Relaxed point defects in MnAs4O7 (P1)

Each is one defect in a periodic cell, named by the atoms that it adds and removes. Nearby atoms may have rearranged, and its site needn't be the most stable one. Unless it was free, the lattice is the bulk crystal's, which may come from another functional.

One O vacancy (As32Mn8O55), relaxed in r2SCAN+U:
95
Lattice="10.5078 0.0673 0.017 -15.5786 -9.2848 -0.0776 10.4965 2.2683 -16.0592" pbc="T T T"
O 3.38 -2.903 -14.404
O 8.638 -2.876 -14.386
As -1.338 -5.794 -14.327
As 3.934 -5.759 -14.302
O 2.198 -5.219 -14.315
O 7.44 -5.183 -14.304
As 1.669 -3.493 -14.265
As 6.923 -3.452 -14.253
As 9.099 -1.137 -14.274
As 14.342 -1.094 -14.262
O 7.364 -0.596 -14.292
O 12.603 -0.562 -14.259
O 13.785 1.751 -14.345
O 19.052 1.786 -14.348
As 12.073 1.163 -14.201
As 17.341 1.195 -14.218
O -1.076 -5.676 -12.589
O 4.165 -5.662 -12.556
O 1.508 -3.383 -12.519
O 6.759 -3.353 -12.506
O 4.074 -1.065 -12.533
O 9.332 -1.027 -12.529
O 11.915 1.27 -12.456
O 17.173 1.296 -12.472
Mn -5.013 -6.862 -11.501
Mn 0.242 -6.836 -11.529
Mn 5.405 -2.209 -11.479
Mn 10.669 -2.164 -11.471
Mn -2.419 -4.589 -11.443
Mn 2.828 -4.556 -11.433
Mn 7.994 0.07 -11.396
Mn 13.248 0.1 -11.379
O -3.704 -5.753 -10.362
O 1.53 -5.726 -10.376
O -1.109 -3.429 -10.379
O 4.151 -3.418 -10.365
O 6.701 -1.099 -10.329
O 11.972 -1.08 -10.307
O 9.299 1.217 -10.32
O 14.557 1.265 -10.322
As -6.081 -7.996 -8.647
As -0.842 -7.951 -8.65
O -5.631 -6.251 -8.568
As -3.92 -5.649 -8.613
As 1.336 -5.612 -8.626
As -0.924 -3.363 -8.631
As 4.32 -3.335 -8.615
As 6.488 -0.987 -8.582
As 11.756 -0.947 -8.559
O -0.377 -6.213 -8.544
O 0.811 -3.887 -8.53
O 6.054 -3.858 -8.49
O 4.776 -1.592 -8.527
O 10.043 -1.556 -8.501
O 5.962 0.738 -8.485
O 11.234 0.776 -8.49
As -8.786 -8.031 -5.464
O 1.142 -5.067 -5.475
As 1.638 -3.339 -5.446
As 6.892 -3.343 -5.45
O 6.266 -0.457 -5.38
O -4.106 -5.123 -5.317
O 11.506 -0.445 -5.254
O -5.222 -7.427 -5.111
O 0.059 -7.382 -5.056
O 5.199 -2.791 -5.148
As -3.523 -8.054 -5.027
O -0.033 -2.844 -4.972
As -5.741 -5.746 -4.856
As -0.457 -5.672 -4.923
As 4.675 -1.113 -4.843
As 9.89 -1.097 -4.762
O -7.965 -7.927 -3.886
O 2.499 -3.285 -3.896
O -2.831 -3.138 -3.891
O -0.111 -5.411 -3.178
O -5.421 -5.621 -3.095
O 5.062 -1.031 -3.098
O 10.196 -0.852 -3.014
As -3.292 -8.16 -2.438
O -1.594 -7.479 -2.388
O 2.442 -0.625 -2.328
As -8.379 -8.096 -2.154
As -3.221 -3.467 -2.172
As 2.039 -3.442 -2.169
O -2.695 -5.171 -2.105
O -7.924 -5.193 -1.933
As -1.084 -5.883 -1.764
O 7.71 -0.505 -1.815
O -6.793 -7.471 -1.565
O -1.634 -2.859 -1.556
As 4.048 -1.038 -1.632
As -6.264 -5.758 -1.532
O 3.602 -2.771 -1.549
As -1.132 -1.148 -1.458
